Relaxed crystal structures

NiP3O9 (P1), relaxed in r2SCAN:
{"group": "P1", "cell": {"a": 5.998, "b": 5.999, "c": 6.291, "alpha": 106.25, "beta": 106.43, "gamma": 104.9}, "sites": [["Ni", "1a", 0, 0, 0], ["P", "1a", 0.0323, 0.903, 0.482], ["P", "1a", 0.4769, 0.0351, 0.8939], ["P", "1a", 0.8953, 0.4844, 0.0402], ["O", "1a", 0.0647, 0.3401, 0.0681], ["O", "1a", 0.0854, 0.0721, 0.3555], ["O", "1a", 0.2936, 0.8818, 0.6259], ["O", "1a", 0.3411, 0.0707, 0.06], ["O", "1a", 0.6138, 0.3, 0.8899], ["O", "1a", 0.6641, 0.9175, 0.9634], ["O", "1a", 0.8876, 0.6198, 0.2917], ["O", "1a", 0.9, 0.9502, 0.6465], ["O", "1a", 0.9609, 0.662, 0.9213]]}

BaFe2(PO4)2 (P-1), relaxed in r2SCAN:
{"group": "P-1", "cell": {"a": 4.753, "b": 4.854, "c": 8.319, "alpha": 74.63, "beta": 75.55, "gamma": 60.8}, "sites": [["Ba", "1a", 0, 0, 0], ["Fe", "2i", 0.182, 0.1409, 0.4942], ["P", "2i", 0.4194, 0.4287, 0.7254], ["O", "2i", 0.1453, 0.445, 0.6479], ["O", "2i", 0.2504, 0.8468, 0.3348], ["O", "2i", 0.352, 0.3631, 0.916], ["O", "2i", 0.4346, 0.7534, 0.667]]}

KFe2(PO4)2 (R-3), relaxed in r2SCAN:
{"group": "R-3", "cell": {"a": 4.794, "c": 25.721}, "sites": [["K", "3a", 0, 0, 0], ["Fe", "6c", 0, 0, 0.1675], ["P", "6c", 0, 0, 0.4304], ["O", "6c", 0, 0, 0.373], ["O", "18f", 0.003, 0.3053, 0.5462]]}

NiMn(PO4)2 (C2/m), relaxed in r2SCAN:
{"group": "C2/m", "cell": {"a": 7.707, "b": 5.154, "c": 6.168, "beta": 91.26}, "sites": [["Ni", "2a", 0, 0, 0], ["Mn", "2c", 0, 0, 0.5], ["P", "4i", 0.3486, 0, 0.259], ["O", "4i", 0.252, 0, 0.0474], ["O", "4i", 0.2367, 0, 0.4608], ["O", "8j", 0.47, 0.2464, 0.2726]]}

LiNi2(PO4)2 (Amm2), relaxed in r2SCAN:
{"group": "Amm2", "cell": {"a": 6.157, "b": 5.265, "c": 7.872}, "sites": [["Li", "2a", 0, 0, 0], ["Ni", "4c", 0.2568, 0, 0.325], ["P", "2a", 0, 0, 0.6691], ["P", "2b", 0.5, 0, 0.9712], ["O", "4c", 0.2056, 0, 0.5646], ["O", "4c", 0.2936, 0, 0.0792], ["O", "4d", 0, 0.2367, 0.7916], ["O", "4e", 0.5, 0.2409, 0.8568]]}

KCo2(PO4)2 (R-3), relaxed in r2SCAN:
{"group": "R-3", "cell": {"a": 4.743, "c": 25.715}, "sites": [["K", "3a", 0, 0, 0], ["Co", "6c", 0, 0, 0.1673], ["P", "6c", 0, 0, 0.4315], ["O", "6c", 0, 0, 0.3739], ["O", "18f", 0.0024, 0.3089, 0.5455]]}

NaCo2(PO4)2 (P1), relaxed in r2SCAN:
{"group": "P1", "cell": {"a": 4.678, "b": 4.744, "c": 8.792, "alpha": 98.82, "beta": 96.5, "gamma": 119.12}, "sites": [["Na", "1a", 0, 0, 0], ["Co", "1a", 0.5719, 0.4163, 0.4978], ["Co", "1a", 0.9386, 0.1063, 0.4994], ["P", "1a", 0.1594, 0.6503, 0.2907], ["P", "1a", 0.3531, 0.8737, 0.707], ["O", "1a", 0.0091, 0.8351, 0.6372], ["O", "1a", 0.0768, 0.5481, 0.1162], ["O", "1a", 0.1853, 0.9947, 0.3523], ["O", "1a", 0.3237, 0.5295, 0.6383], ["O", "1a", 0.4357, 0.9606, 0.8817], ["O", "1a", 0.5039, 0.6954, 0.365], ["O", "1a", 0.6261, 0.1397, 0.6363], ["O", "1a", 0.8858, 0.3892, 0.3642]]}

RbMn2(PO4)2 (P-1), relaxed in r2SCAN:
{"group": "P-1", "cell": {"a": 4.821, "b": 4.833, "c": 9.178, "alpha": 75.64, "beta": 89.67, "gamma": 61.88}, "sites": [["Rb", "1a", 0, 0, 0], ["Mn", "2i", 0.1812, 0.6609, 0.5037], ["P", "2i", 0.4245, 0.1455, 0.298], ["O", "2i", 0.1525, 0.3947, 0.3715], ["O", "2i", 0.2533, 0.8978, 0.6351], ["O", "2i", 0.3668, 0.2607, 0.1304], ["O", "2i", 0.4383, 0.805, 0.3615]]}

LiMn2(PO4)2 (P1), relaxed in r2SCAN:
{"group": "P1", "cell": {"a": 4.874, "b": 4.769, "c": 6.424, "alpha": 91.32, "beta": 87.75, "gamma": 68.33}, "sites": [["Li", "1a", 0.67, 0.67, 0.235], ["Mn", "1a", -0.0041, -0.0018, -0.0221], ["Mn", "1a", 0.0013, -0.0078, 0.4976], ["P", "1a", 0.3376, 0.3435, 0.2467], ["P", "1a", 0.644, 0.6397, 0.735], ["O", "1a", 0.2302, 0.2513, 0.0504], ["O", "1a", 0.7402, 0.742, 0.9369], ["O", "1a", 0.235, 0.2251, 0.4414], ["O", "1a", 0.7583, 0.7538, 0.5382], ["O", "1a", 0.2209, 0.7003, 0.2621], ["O", "1a", 0.6806, 0.2394, 0.2404], ["O", "1a", 0.7764, 0.2863, 0.7213], ["O", "1a", 0.3047, 0.7529, 0.7341]]}

LiMn2(PO4)2 (P1), relaxed in r2SCAN+U:
{"group": "P1", "cell": {"a": 4.894, "b": 4.762, "c": 6.457, "alpha": 91.03, "beta": 87.57, "gamma": 68.24}, "sites": [["Li", "1a", 0.67, 0.67, 0.235], ["Mn", "1a", 0.9979, 0.9969, 0.9792], ["Mn", "1a", 0.0007, 0.9928, 0.4991], ["P", "1a", 0.3374, 0.3452, 0.2514], ["P", "1a", 0.6437, 0.6389, 0.7355], ["O", "1a", 0.232, 0.2557, 0.0557], ["O", "1a", 0.7361, 0.7386, 0.9375], ["O", "1a", 0.2334, 0.226, 0.4451], ["O", "1a", 0.7595, 0.755, 0.5401], ["O", "1a", 0.2197, 0.7035, 0.2672], ["O", "1a", 0.6786, 0.2421, 0.2467], ["O", "1a", 0.7785, 0.2842, 0.7205], ["O", "1a", 0.3069, 0.7494, 0.7318]]}
